Relaxed point defects in InGaAsP (R3m)

Each is one defect in a periodic cell, named by the atoms that it adds and removes. Nearby atoms may have rearranged, and its site needn't be the most stable one. Unless it was free, the lattice is the bulk crystal's, which may come from another functional.

One P vacancy (As12Ga12In12P11, charge +3), loosely relaxed in r2SCAN+rVV10:
47
Lattice="-8.1306 2.3471 -6.7053 -2.0326 -8.2149 -6.7053 -10.1633 1.1736 6.7053" pbc="T T T"
In -10.303 -5.899 -12.28
Ga -10.183 -2.985 -10.083
As -14.338 -3.47 -7.779
As -10.196 -3.479 -7.755
As -6.12 -3.516 -7.744
As -3.683 -7.173 -7.634
As -8.047 0.465 -7.633
In -8.17 -4.72 -6.776
In -12.309 -4.638 -6.752
In -10.054 -1.081 -6.78
In -16.378 -4.74 -6.742
In -14.191 -1.157 -6.692
P -4.12 -4.639 -4.255
P -6.082 -1.248 -4.253
P -16.154 -4.701 -4.174
P -12.17 -4.695 -4.214
P -8.145 -4.705 -4.221
P -14.242 -1.18 -4.171
P -10.176 -1.232 -4.231
P -18.252 -1.07 -4.175
P -12.261 2.364 -4.233
Ga -10.16 -5.869 -3.516
Ga -6.116 -5.852 -3.504
Ga -16.278 -2.35 -3.455
Ga -12.227 -2.382 -3.495
Ga -8.129 -2.376 -3.5
Ga -4.051 -2.337 -3.536
Ga -14.282 1.167 -3.5
Ga -14.11 -5.895 -3.428
Ga -5.641 0.887 -3.374
Ga -10.533 0.965 -3.4
As -8.147 -2.493 -1.072
As -12.199 -2.324 -1.067
As -4.001 -2.307 -1.084
As -14.21 1.15 -1.069
As -6.102 1.122 -1.054
As -10.079 1.23 -1.07
As -10.429 -6.06 -1.012
In -14.252 -3.587 -0.123
In -8.155 -0.141 -0.062
In -16.35 0.038 -0.119
In -3.947 0.06 -0.081
In -10.27 -3.635 -0.039
In -12.151 0.023 -0.036
P -12.179 0.019 2.516
P -8.127 0.024 2.479
Ga -10.137 -1.042 3.272

One P vacancy (As12Ga12In12P11, charge -3), loosely relaxed in r2SCAN+rVV10:
47
Lattice="-8.1306 2.3471 -6.7053 -2.0326 -8.2149 -6.7053 -10.1633 1.1736 6.7053" pbc="T T T"
In -10.165 -5.865 -11.591
Ga -10.13 -3.472 -10.411
As -10.169 -3.501 -7.884
As -14.25 -3.542 -7.766
As -6.104 -3.522 -7.737
As -8.173 0.515 -7.551
As -3.641 -7.33 -7.544
In -4.09 -4.856 -6.808
In -12.17 -4.698 -6.759
In -8.186 -4.726 -6.78
In -10.054 -1.131 -6.839
In -6.256 -1.11 -6.812
In -16.346 -4.646 -6.732
P -10.231 -1.267 -4.252
P -12.316 2.344 -4.252
P -16.118 -4.712 -4.152
P -12.168 -4.747 -4.178
P -8.136 -4.697 -4.186
P -4.087 -4.656 -4.236
P -14.238 -1.175 -4.193
P -6.082 -1.207 -4.239
P -18.24 -1.04 -4.155
Ga -10.23 1.141 -3.762
Ga -6.039 1.181 -3.707
Ga -6.081 -5.874 -3.518
Ga -12.209 -2.403 -3.49
Ga -4.102 -2.363 -3.538
Ga -16.272 -2.35 -3.474
Ga -8.132 -2.326 -3.521
Ga -14.288 1.199 -3.491
Ga -14.14 -5.912 -3.335
Ga -10.137 -5.848 -3.315
As -10.121 1.203 -1.207
As -6.086 1.159 -1.18
As -8.164 -2.352 -1.064
As -4.06 -2.338 -1.083
As -12.209 -2.357 -1.036
As -14.25 1.175 -1.039
As -10.485 -6.054 -0.837
In -6.095 -3.514 -0.058
In -12.146 0.035 -0.081
In -8.126 0.027 -0.057
In -3.974 0.08 -0.132
In -10.167 -3.616 -0.031
P -12.191 0.004 2.51
P -8.167 0.059 2.524
Ga -10.158 -1.077 3.364

One P vacancy (As12Ga12In12P11, charge +1), loosely relaxed in r2SCAN+rVV10:
47
Lattice="-8.1306 2.3471 -6.7053 -2.0326 -8.2149 -6.7053 -10.1633 1.1736 6.7053" pbc="T T T"
In -10.275 -5.919 -12.506
Ga -10.172 -3.036 -10.104
As -10.192 -3.567 -7.778
As -14.268 -3.513 -7.761
As -6.107 -3.516 -7.714
As -3.845 -7.179 -7.64
As -8.147 0.271 -7.635
In -16.324 -4.664 -6.75
In -10.109 -1.158 -6.829
In -12.263 -4.705 -6.729
In -8.142 -4.694 -6.709
P -10.183 -1.228 -4.261
P -12.261 2.359 -4.264
P -16.153 -4.692 -4.165
P -12.173 -4.697 -4.176
P -4.119 -4.649 -4.249
P -14.248 -1.187 -4.193
P -6.082 -1.241 -4.249
P -18.242 -1.074 -4.169
P -8.169 -4.714 -4.148
Ga -10.34 1.078 -3.595
Ga -6.112 -5.873 -3.485
Ga -12.222 -2.358 -3.479
Ga -8.14 -2.352 -3.486
Ga -4.052 -2.342 -3.518
Ga -14.258 1.155 -3.483
Ga -14.126 -5.909 -3.403
Ga -10.2 -5.885 -3.361
Ga -16.276 -2.348 -3.431
Ga -5.672 0.917 -3.386
As -10.104 1.21 -1.166
As -8.142 -2.387 -1.059
As -12.177 -2.323 -1.053
As -4.062 -2.341 -1.089
As -14.203 1.187 -1.056
As -6.158 1.179 -1.068
As -10.411 -6.008 -0.839
In -14.215 -3.58 -0.117
In -12.151 0.032 -0.072
In -4.028 0.044 -0.126
In -16.311 0.055 -0.117
In -10.173 -3.583 -0.049
In -6.079 -3.511 -0.037
In -8.177 -0.055 -0.026
P -12.172 0.016 2.497
P -8.123 0.028 2.527
Ga -10.148 -1.057 3.305

One P vacancy (As12Ga12In12P11, charge -1), loosely relaxed in r2SCAN+rVV10:
47
Lattice="-8.1306 2.3471 -6.7053 -2.0326 -8.2149 -6.7053 -10.1633 1.1736 6.7053" pbc="T T T"
In -10.076 -5.822 -11.852
Ga -10.227 -3.475 -10.411
As -10.177 -3.502 -7.897
As -14.264 -3.52 -7.775
As -6.124 -3.534 -7.743
As -3.659 -7.276 -7.559
As -8.132 0.471 -7.555
In -12.189 -4.659 -6.751
In -8.212 -4.741 -6.774
In -10.056 -1.132 -6.843
In -16.323 -4.674 -6.717
P -10.172 -1.214 -4.254
P -6.074 -1.25 -4.25
P -12.242 2.368 -4.256
P -16.173 -4.718 -4.153
P -12.178 -4.695 -4.175
P -8.185 -4.722 -4.174
P -4.122 -4.63 -4.249
P -14.239 -1.176 -4.187
P -18.276 -1.083 -4.153
Ga -6.086 1.101 -3.711
Ga -10.254 1.129 -3.608
Ga -6.104 -5.845 -3.523
Ga -16.302 -2.366 -3.476
Ga -12.208 -2.354 -3.477
Ga -8.117 -2.357 -3.523
Ga -4.085 -2.355 -3.521
Ga -14.246 1.172 -3.48
Ga -10.203 -5.886 -3.352
Ga -14.156 -5.894 -3.349
As -6.087 1.155 -1.195
As -8.146 -2.374 -1.069
As -4.046 -2.333 -1.075
As -10.092 1.216 -1.146
As -12.2 -2.334 -1.036
As -14.223 1.171 -1.04
As -10.448 -6.026 -0.805
In -14.263 -3.646 -0.109
In -16.386 0.035 -0.11
In -3.978 0.076 -0.139
In -10.178 -3.575 -0.012
In -6.087 -3.514 -0.04
In -12.153 0.031 -0.044
In -8.097 -0.006 -0.047
P -12.179 0.014 2.526
P -8.129 0.024 2.529
Ga -10.154 -1.093 3.355

One P vacancy (As12Ga12In12P11, charge +2, atomic moments summing to 0.6 μB), relaxed in r2SCAN+rVV10:
47
Lattice="-8.1306 2.3471 -6.7053 -2.0326 -8.2149 -6.7053 -10.1633 1.1736 6.7053" pbc="T T T"
In -10.259 -5.892 -12.444
Ga -10.175 -3.028 -10.104
As -14.305 -3.489 -7.77
As -10.197 -3.526 -7.773
As -6.11 -3.518 -7.735
As -3.776 -7.171 -7.637
As -8.103 0.343 -7.63
In -8.153 -4.702 -6.751
In -10.08 -1.122 -6.804
In -16.353 -4.707 -6.745
In -12.284 -4.667 -6.738
P -4.115 -4.647 -4.252
P -6.079 -1.243 -4.25
P -16.15 -4.706 -4.175
P -12.171 -4.699 -4.19
P -8.151 -4.706 -4.195
P -14.251 -1.185 -4.177
P -10.184 -1.234 -4.247
P -18.251 -1.067 -4.175
P -12.263 2.36 -4.247
Ga -6.113 -5.863 -3.497
Ga -12.227 -2.372 -3.486
Ga -8.133 -2.362 -3.494
Ga -4.052 -2.343 -3.525
Ga -10.451 1.011 -3.484
Ga -14.275 1.163 -3.49
Ga -14.118 -5.904 -3.405
Ga -10.169 -5.869 -3.435
Ga -16.283 -2.356 -3.448
Ga -5.651 0.9 -3.377
As -8.143 -2.435 -1.064
As -12.194 -2.325 -1.058
As -4.03 -2.324 -1.082
As -14.213 1.168 -1.061
As -10.09 1.221 -1.112
As -6.131 1.151 -1.06
As -10.397 -6.008 -0.937
In -14.235 -3.582 -0.115
In -16.327 0.039 -0.115
In -12.153 0.029 -0.054
In -3.988 0.053 -0.099
In -10.224 -3.597 -0.041
In -6.073 -3.506 -0.008
In -8.163 -0.094 -0.038
P -12.181 0.018 2.508
P -8.133 0.028 2.511
Ga -10.15 -1.049 3.302

One As vacancy (As11Ga12In12P12, charge +3), relaxed in r2SCAN+rVV10:
47
Lattice="-8.1306 2.3471 -6.7053 -2.0326 -8.2149 -6.7053 -10.1633 1.1736 6.7053" pbc="T T T"
P -10.134 -5.854 -10.775
Ga -10.213 -3.497 -10.131
As -3.954 -6.964 -7.754
As -14.368 -3.424 -7.759
As -8.001 0.056 -7.753
As -6.179 -3.562 -7.724
As -10.216 -3.454 -7.712
In -8.241 -4.756 -6.764
In -12.29 -4.638 -6.778
In -4.14 -4.651 -6.656
In -6.088 -1.255 -6.654
In -10.083 -1.101 -6.708
In -16.044 -4.878 -6.558
In -14.134 -1.117 -6.635
In -8.302 2.247 -6.544
P -12.224 -4.675 -4.199
P -8.153 -4.707 -4.192
P -10.153 -1.15 -4.165
P -12.17 2.344 -4.162
P -16.278 -4.702 -4.085
P -4.102 -4.689 -4.136
P -18.311 -1.188 -4.084
P -14.223 -1.17 -4.124
P -6.114 -1.204 -4.134
Ga -10.185 -5.876 -3.973
Ga -14.206 -5.911 -3.482
Ga -6.118 -5.896 -3.497
Ga -8.166 -2.35 -3.499
Ga -12.16 -2.323 -3.499
Ga -14.192 1.194 -3.498
Ga -4.08 -2.353 -3.447
Ga -16.244 -2.338 -3.445
Ga -6.096 1.122 -3.424
Ga -10.166 1.17 -3.427
As -8.114 -2.507 -1.055
As -12.254 -2.378 -1.06
As -14.273 1.135 -1.059
As -4.006 -2.316 -1.023
As -6.063 1.096 -1.005
As -10.122 1.197 -1.007
In -8.125 -0.102 -0.069
In -12.161 0.011 -0.03
In -3.963 0.026 0
In -10.212 -3.242 0.147
P -12.218 -0.016 2.524
P -8.129 -0.027 2.51
Ga -10.187 -1.135 3.224

One As vacancy (As11Ga12In12P12, charge -3), relaxed in r2SCAN+rVV10:
47
Lattice="-8.1306 2.3471 -6.7053 -2.0326 -8.2149 -6.7053 -10.1633 1.1736 6.7053" pbc="T T T"
P -10.121 -5.842 -10.794
Ga -10.134 -3.476 -10.14
As -6.203 -3.579 -7.786
As -3.781 -7.125 -7.668
As -14.495 -3.602 -7.745
As -10.261 -3.4 -7.692
As -8.061 0.282 -7.666
In -16.835 -4.692 -6.951
In -8.276 -4.776 -6.763
In -12.357 -4.602 -6.669
In -10.071 -1.028 -6.696
In -19.65 -4.307 -6.609
P -16.249 -4.728 -4.236
P -8.108 -4.68 -4.228
P -4.061 -4.69 -4.201
P -14.258 -1.193 -4.224
P -6.089 -1.17 -4.198
P -18.317 -1.147 -4.238
P -12.186 -4.681 -4.138
P -10.161 -1.146 -4.148
P -12.17 2.334 -4.148
Ga -6.107 -5.831 -3.487
Ga -16.318 -2.38 -3.531
Ga -8.101 -2.37 -3.485
Ga -12.246 -2.345 -3.476
Ga -4.043 -2.335 -3.494
Ga -14.25 1.127 -3.476
Ga -14.215 -5.809 -3.42
Ga -10.126 1.194 -3.413
Ga -6.047 1.18 -3.433
Ga -10.036 -5.787 -2.931
As -8.335 -2.524 -1.038
As -4.093 -2.365 -1.033
As -12.222 -2.278 -1.035
As -6.036 1.031 -0.983
As -14.174 1.11 -1.036
As -10.057 1.234 -0.967
In -10.439 -4.024 -0.254
In -6.187 -3.568 -0.071
In -14.276 -3.53 -0.087
In -16.289 -0.035 -0.084
In -8.125 -0.174 0.045
In -12.111 0.041 0.024
In -3.888 0.003 0.009
P -12.165 0.015 2.566
P -8.111 0.008 2.575
Ga -10.103 -1.193 3.286

One As vacancy (As11Ga12In12P12, charge +1), relaxed in r2SCAN+rVV10:
47
Lattice="-8.1306 2.3471 -6.7053 -2.0326 -8.2149 -6.7053 -10.1633 1.1736 6.7053" pbc="T T T"
P -10.127 -5.845 -10.869
Ga -10.188 -3.518 -10.127
As -3.854 -7.052 -7.734
As -6.182 -3.574 -7.692
As -14.442 -3.472 -7.703
As -10.249 -3.413 -7.688
As -8.034 0.189 -7.735
In -8.28 -4.786 -6.776
In -12.335 -4.642 -6.745
In -16.652 -4.5 -6.713
In -10.067 -1.041 -6.676
In -14.166 -1.136 -6.643
P -12.222 -4.674 -4.163
P -8.16 -4.71 -4.184
P -4.095 -4.7 -4.166
P -6.121 -1.194 -4.167
P -16.308 -4.691 -4.141
P -18.314 -1.215 -4.148
P -14.233 -1.177 -4.092
P -10.15 -1.147 -4.136
P -12.175 2.348 -4.137
Ga -10.187 -5.881 -3.872
Ga -14.239 -5.89 -3.482
Ga -6.109 -5.872 -3.457
Ga -8.14 -2.352 -3.454
Ga -4.087 -2.356 -3.48
Ga -10.128 1.199 -3.468
Ga -16.289 -2.361 -3.415
Ga -12.173 -2.324 -3.412
Ga -14.201 1.18 -3.412
Ga -6.111 1.15 -3.423
As -8.197 -2.559 -0.996
As -12.106 -2.413 -0.978
As -4.028 -2.327 -1.031
As -6.053 1.038 -0.985
As -10.099 1.215 -1.026
As -14.245 1.275 -0.977
In -11.747 -6.781 -0.026
In -10.187 -3.976 -0.016
In -14.249 -3.504 -0.03
In -8.163 -0.147 -0.04
In -16.264 -0.033 -0.031
In -12.159 0.021 -0.03
In -3.905 0.015 0.028
P -12.214 -0.012 2.52
P -8.127 -0.031 2.541
Ga -10.187 -1.174 3.223

One As vacancy (As11Ga12In12P12, charge -1), relaxed in r2SCAN+rVV10:
47
Lattice="-8.1306 2.3471 -6.7053 -2.0326 -8.2149 -6.7053 -10.1633 1.1736 6.7053" pbc="T T T"
P -10.156 -5.817 -10.837
Ga -10.151 -3.489 -10.074
As -4.013 -6.995 -7.774
As -6.222 -3.571 -7.761
As -14.32 -3.634 -7.687
As -10.199 -3.369 -7.628
As -8.026 0.391 -7.65
In -16.83 -4.456 -7.33
In -8.26 -4.83 -6.744
In -14.223 -1.255 -6.724
In -10.028 -0.969 -6.662
In -12.188 -4.665 -6.573
P -16.37 -4.657 -4.437
P -8.08 -4.756 -4.183
P -4.042 -4.691 -4.181
P -14.217 -1.257 -4.167
P -6.119 -1.212 -4.185
P -10.133 -1.156 -4.118
P -18.323 -1.112 -4.08
P -12.176 2.317 -4.14
P -12.072 -4.767 -4.004
Ga -14.272 -5.8 -3.545
Ga -16.313 -2.395 -3.513
Ga -4.061 -2.34 -3.477
Ga -6.09 1.175 -3.525
Ga -6.029 -5.874 -3.434
Ga -12.168 -2.383 -3.42
Ga -8.125 -2.418 -3.444
Ga -14.203 1.064 -3.442
Ga -10.133 1.2 -3.427
Ga -9.913 -6.081 -3.233
As -6.085 1.022 -1.06
As -8.293 -2.658 -0.992
As -4.056 -2.361 -1.02
As -12.177 -2.286 -0.982
As -14.241 1.205 -1.013
As -10.065 1.227 -0.98
In -8.154 -0.237 -0.065
In -16.315 -0.017 -0.072
In -11.846 -6.475 0.022
In -14.287 -3.446 -0.047
In -3.981 0.001 0.02
In -12.159 0.09 0.004
In -10.422 -3.925 0.07
P -8.076 -0.105 2.494
P -12.197 0.032 2.548
Ga -10.136 -1.113 3.312

One As vacancy (As11Ga12In12P12, charge -2, atomic moments summing to 0.6 μB), loosely relaxed in r2SCAN+rVV10:
47
Lattice="-8.1306 2.3471 -6.7053 -2.0326 -8.2149 -6.7053 -10.1633 1.1736 6.7053" pbc="T T T"
P -10.13 -5.822 -10.815
Ga -10.14 -3.481 -10.095
As -6.21 -3.573 -7.768
As -3.908 -7.052 -7.711
As -14.4 -3.643 -7.716
As -8.036 0.354 -7.651
As -10.222 -3.379 -7.649
In -16.898 -4.525 -7.215
In -8.261 -4.812 -6.758
In -14.258 -1.264 -6.751
In -10.043 -0.988 -6.678
In -12.257 -4.637 -6.609
P -16.303 -4.695 -4.346
P -8.087 -4.733 -4.212
P -4.044 -4.692 -4.184
P -14.226 -1.239 -4.195
P -6.106 -1.196 -4.189
P -12.12 -4.733 -4.056
P -10.138 -1.151 -4.131
P -18.311 -1.123 -4.12
P -12.175 2.317 -4.149
Ga -6.059 -5.862 -3.458
Ga -14.257 -5.796 -3.471
Ga -16.301 -2.4 -3.514
Ga -8.114 -2.409 -3.47
Ga -4.049 -2.337 -3.488
Ga -14.226 1.081 -3.46
Ga -6.057 1.179 -3.484
Ga -12.192 -2.368 -3.441
Ga -10.128 1.201 -3.425
Ga -9.969 -5.994 -3.147
As -8.311 -2.629 -1.017
As -4.075 -2.369 -1.029
As -12.207 -2.258 -1.001
As -6.07 1.019 -1.027
As -14.224 1.186 -1.029
As -10.06 1.231 -0.978
In -14.281 -3.48 -0.057
In -16.301 -0.021 -0.077
In -10.45 -3.916 -0.002
In -8.15 -0.234 -0.038
In -3.945 -0.003 0.013
In -12.154 0.097 0.01
In -11.69 -6.523 0.06
P -8.093 -0.072 2.502
P -12.182 0.032 2.556
Ga -10.123 -1.138 3.306

One Ga vacancy (As12Ga11In12P12, charge -3), loosely relaxed in r2SCAN+rVV10:
47
Lattice="-8.1306 2.3471 -6.7053 -2.0326 -8.2149 -6.7053 -10.1633 1.1736 6.7053" pbc="T T T"
P -10.182 -5.883 -10.892
Ga -10.144 -3.547 -10.141
As -4.06 -7.063 -7.728
As -10.171 -3.56 -7.692
As -14.227 -3.546 -7.729
As -6.098 -3.522 -7.723
As -8.149 0.012 -7.728
In -16.41 -4.59 -6.757
In -10.16 -1.192 -6.693
In -12.238 -4.697 -6.589
In -8.111 -4.686 -6.594
P -16.299 -4.68 -4.174
P -4.012 -4.686 -4.16
P -18.303 -1.215 -4.177
P -14.228 -1.176 -4.16
P -6.069 -1.134 -4.16
P -12.18 -4.753 -4.082
P -8.118 -4.69 -4.091
P -10.167 -1.207 -4.146
P -12.227 2.365 -4.146
Ga -14.224 -5.804 -3.495
Ga -6.096 -5.783 -3.481
Ga -12.242 -2.437 -3.483
Ga -8.062 -2.389 -3.485
Ga -16.258 -2.345 -3.463
Ga -4.033 -2.326 -3.468
Ga -14.324 1.176 -3.482
Ga -10.2 1.154 -3.468
Ga -6.107 1.201 -3.434
As -10.167 -5.877 -1.44
As -12.153 -2.352 -1.021
As -8.151 -2.339 -1.027
As -4.065 -2.348 -1.018
As -14.208 1.21 -1.02
As -10.133 1.188 -1.018
As -6.132 1.182 -0.986
In -12.052 -6.961 -0.063
In -10.147 -3.71 -0.055
In -14.203 -3.523 -0.018
In -6.122 -3.537 -0.013
In -16.25 0.023 -0.019
In -12.186 0.002 -0.009
In -4.074 0.01 0.013
In -8.151 -0.042 0.114
P -12.179 0.008 2.546
P -8.169 0.038 2.622
Ga -10.104 -1.206 3.209

One In vacancy (As12Ga12In11P12, charge -3), relaxed in r2SCAN+rVV10:
47
Lattice="-8.1306 2.3471 -6.7053 -2.0326 -8.2149 -6.7053 -10.1633 1.1736 6.7053" pbc="T T T"
P -10.16 -5.868 -11.059
Ga -10.154 -3.636 -10.183
As -14.256 -3.559 -7.731
As -6.067 -3.507 -7.702
As -10.156 -3.447 -7.724
As -3.625 -7.339 -7.628
As -8.165 0.519 -7.634
In -4.068 -4.913 -6.813
In -6.285 -1.073 -6.815
In -10.024 -1.04 -6.785
In -12.18 -4.665 -6.677
In -8.139 -4.7 -6.732
In -16.41 -4.626 -6.749
P -16.279 -4.699 -4.162
P -8.115 -4.687 -4.163
P -4.042 -4.721 -4.21
P -18.311 -1.183 -4.162
P -14.23 -1.174 -4.158
P -10.154 -1.137 -4.188
P -6.112 -1.141 -4.214
P -12.158 2.335 -4.186
P -12.199 -4.705 -4.133
Ga -6.064 -5.872 -3.483
Ga -4.094 -2.36 -3.504
Ga -12.167 -2.346 -3.458
Ga -8.117 -2.319 -3.485
Ga -14.214 1.198 -3.457
Ga -10.047 1.239 -3.466
Ga -6.192 1.237 -3.478
Ga -16.292 -2.362 -3.441
Ga -14.262 -5.876 -3.311
Ga -10.128 -5.847 -3.314
As -12.199 -2.372 -1.011
As -8.176 -2.358 -1.026
As -4.075 -2.351 -1.046
As -6.028 1.143 -1.018
As -14.249 1.18 -1.011
As -10.145 1.181 -0.997
As -10.509 -6.07 -0.924
In -3.877 0.055 -0.078
In -10.178 -3.688 -0.043
In -6.111 -3.532 -0.022
In -12.211 -0.012 0.004
In -8.093 -0.004 0.026
P -12.212 -0.008 2.544
P -8.139 0.004 2.568
Ga -10.186 -1.192 3.385

One In vacancy (As12Ga12In11P12, charge -2, atomic moments summing to 0.6 μB), relaxed in r2SCAN+rVV10:
47
Lattice="-8.1306 2.3471 -6.7053 -2.0326 -8.2149 -6.7053 -10.1633 1.1736 6.7053" pbc="T T T"
P -10.151 -5.86 -11.027
Ga -10.167 -3.625 -10.16
As -14.312 -3.531 -7.728
As -6.098 -3.522 -7.695
As -10.168 -3.4 -7.707
As -3.56 -7.301 -7.644
As -8.097 0.566 -7.645
In -4.081 -4.885 -6.798
In -6.266 -1.095 -6.799
In -9.995 -1.004 -6.75
In -16.418 -4.704 -6.714
In -8.183 -4.726 -6.739
In -12.214 -4.646 -6.712
In -14.222 -1.171 -6.701
P -12.209 -4.688 -4.174
P -8.148 -4.706 -4.165
P -4.061 -4.721 -4.197
P -6.115 -1.154 -4.198
P -10.145 -1.13 -4.171
P -12.149 2.336 -4.172
P -16.279 -4.711 -4.144
P -18.32 -1.178 -4.143
P -14.233 -1.177 -4.148
Ga -6.091 -5.875 -3.48
Ga -4.087 -2.359 -3.503
Ga -12.169 -2.34 -3.47
Ga -8.126 -2.34 -3.484
Ga -14.211 1.19 -3.47
Ga -10.045 1.239 -3.454
Ga -6.189 1.225 -3.456
Ga -10.182 -5.879 -3.426
Ga -16.298 -2.367 -3.437
Ga -14.234 -5.873 -3.338
As -10.482 -6.058 -0.984
As -8.181 -2.42 -1.025
As -12.222 -2.345 -1.025
As -4.04 -2.334 -1.039
As -14.236 1.146 -1.025
As -5.998 1.108 -1.003
As -10.126 1.193 -0.995
In -10.25 -3.658 -0.009
In -12.182 0.004 0.012
In -8.096 -0.046 -0.01
In -3.836 0.06 -0.047
P -12.211 -0.005 2.543
P -8.132 -0.015 2.529
Ga -10.173 -1.169 3.365

One interstitial P atom (As12Ga12In12P13, charge +1), loosely relaxed in r2SCAN+rVV10:
49
Lattice="-8.1306 2.3471 -6.7053 -2.0326 -8.2149 -6.7053 -10.1633 1.1736 6.7053" pbc="T T T"
P -10.128 -5.784 -10.808
Ga -10.183 -3.388 -10.113
As -6.068 -3.483 -7.751
As -3.988 -7.004 -7.681
As -14.19 -3.587 -7.732
As -10.143 -3.433 -7.684
As -8.169 0.079 -7.712
In -16.236 -4.687 -6.659
In -4.086 -4.675 -6.684
In -8.106 -4.635 -6.702
In -12.129 -4.662 -6.646
In -20.246 -4.646 -6.64
In -10.171 -1.129 -6.574
P -4.302 -4.969 -4.175
P -14.215 -1.19 -4.192
P -6.352 -1.112 -4.203
P -12.175 2.222 -4.161
P -16.239 -4.682 -4.124
P -8.149 -4.684 -4.149
P -12.11 -4.563 -4.105
P -18.264 -1.09 -4.127
P -10.21 -1.111 -4.055
Ga -4.762 -2.707 -3.712
Ga -6.251 -6.07 -3.455
Ga -16.268 -2.328 -3.484
Ga -10.129 -5.824 -3.42
Ga -14.123 -5.633 -3.376
Ga -8.259 -2.352 -3.427
Ga -12.205 -2.263 -3.358
Ga -14.146 1.102 -3.425
Ga -10.089 1.237 -3.395
Ga -6.078 1.233 -3.412
P -2.608 -2.445 -3.099
As -3.962 -2.239 -1.137
As -10.105 -5.821 -0.99
As -8.085 -2.303 -1.005
As -14.223 1.174 -0.974
As -10.124 1.211 -0.961
As -6.074 1.222 -0.997
As -12.184 -2.299 -0.906
In -6.084 -3.577 -0.072
In -10.116 -3.482 0.043
In -16.324 0.036 -0.043
In -8.084 0.033 0.041
In -4.028 0.089 0.005
In -12.178 0.061 0.083
P -7.916 0.051 2.574
P -11.717 0.335 2.587
Ga -9.857 -1.086 3.275

One interstitial P atom (As12Ga12In12P13, charge +3), loosely relaxed in r2SCAN+rVV10:
49
Lattice="-8.1306 2.3471 -6.7053 -2.0326 -8.2149 -6.7053 -10.1633 1.1736 6.7053" pbc="T T T"
P -10.145 -5.852 -10.824
Ga -10.143 -3.532 -10.103
As -4.048 -7.323 -7.797
As -8.36 0.154 -7.795
As -14.205 -3.669 -7.699
As -10.021 -3.453 -7.682
As -5.976 -3.449 -7.738
In -10.321 -1.118 -6.693
In -4.137 -5.153 -6.584
In -16.239 -4.744 -6.587
In -20.201 -4.62 -6.621
In -12.067 -4.61 -6.645
In -6.526 -1.006 -6.581
In -8.087 -4.67 -6.535
P -14.253 -1.188 -4.259
P -10.209 -1.163 -4.157
P -12.207 2.299 -4.155
P -4.071 -4.779 -4.097
P -16.249 -4.704 -4.077
P -12.158 -4.676 -4.114
P -18.296 -1.155 -4.074
P -6.175 -1.133 -4.094
P -8.096 -4.675 -4.04
Ga -4.094 -2.362 -3.649
Ga -14.182 -5.857 -3.502
Ga -16.225 -2.327 -3.527
Ga -12.25 -2.313 -3.521
Ga -14.23 1.11 -3.524
Ga -10.156 1.174 -3.523
Ga -6.1 -5.943 -3.416
Ga -10.132 -5.849 -3.425
Ga -8.195 -2.314 -3.414
Ga -6.104 1.203 -3.399
As -4.202 -2.428 -1.159
As -9.922 1.309 -1.109
As -10.074 -5.817 -0.989
As -12.347 -2.295 -1.03
As -8.241 -2.258 -0.99
As -14.251 1.014 -1.033
As -5.966 1.262 -0.978
In -6.238 -3.607 -0.112
P -14.252 -1.19 -0.141
In -4.097 -0.169 0.014
In -11.829 0.207 0.047
In -10.191 -3.478 0.12
In -7.989 0.067 0.06
P -12.17 0.017 2.524
P -8.098 0.024 2.59
Ga -10.134 -1.135 3.203

One interstitial P atom (As12Ga12In12P13, charge -1), loosely relaxed in r2SCAN+rVV10:
49
Lattice="-8.1306 2.3471 -6.7053 -2.0326 -8.2149 -6.7053 -10.1633 1.1736 6.7053" pbc="T T T"
P -9.356 -5.345 -11.062
Ga -10.048 -3.338 -10.075
As -8.125 -0.057 -7.846
As -4.112 -7.023 -7.711
As -14.255 -3.485 -7.717
As -6.078 -3.49 -7.715
As -10.185 -3.448 -7.66
In -16.292 -4.664 -6.694
In -12.227 -4.676 -6.707
In -8.132 -4.659 -6.729
In -4.068 -4.69 -6.651
In -14.204 -1.14 -6.677
In -6.126 -1.134 -6.664
In -10.134 -1.095 -6.586
P -8.618 1.084 -4.454
P -12.148 -4.756 -4.164
P -16.003 -4.645 -4.164
P -8.06 -4.6 -4.191
P -18.19 -1.085 -4.192
P -4.044 -4.694 -4.115
P -10.333 -1.326 -4.068
P -14.218 -1.145 -4.138
P -6.054 -1.083 -4.119
P -12.376 2.393 -4.14
Ga -10.044 -5.807 -3.519
Ga -16.2 -2.297 -3.45
Ga -14.339 1.208 -3.452
Ga -14.111 -5.913 -3.448
Ga -6.094 -5.819 -3.442
Ga -12.283 -2.474 -3.426
Ga -4.075 -2.33 -3.437
Ga -8.14 -2.232 -3.447
Ga -10.581 1.04 -3.377
Ga -5.802 1.307 -3.437
As -10.201 -5.931 -1.115
As -12.203 -2.365 -0.985
As -8.141 -2.384 -1.02
As -4.039 -2.328 -0.99
As -14.26 1.195 -1.013
As -10.26 1.186 -0.988
As -6.138 1.21 -1.041
In -0.097 -0.088 -0.069
In -8.187 -0.012 -0.09
In -10.179 -3.619 -0.021
In -12.259 -0.01 0.049
In -4.13 0.021 0.023
P -8.139 0.064 2.463
P -12.202 -0.026 2.578
Ga -10.098 -1.134 3.16
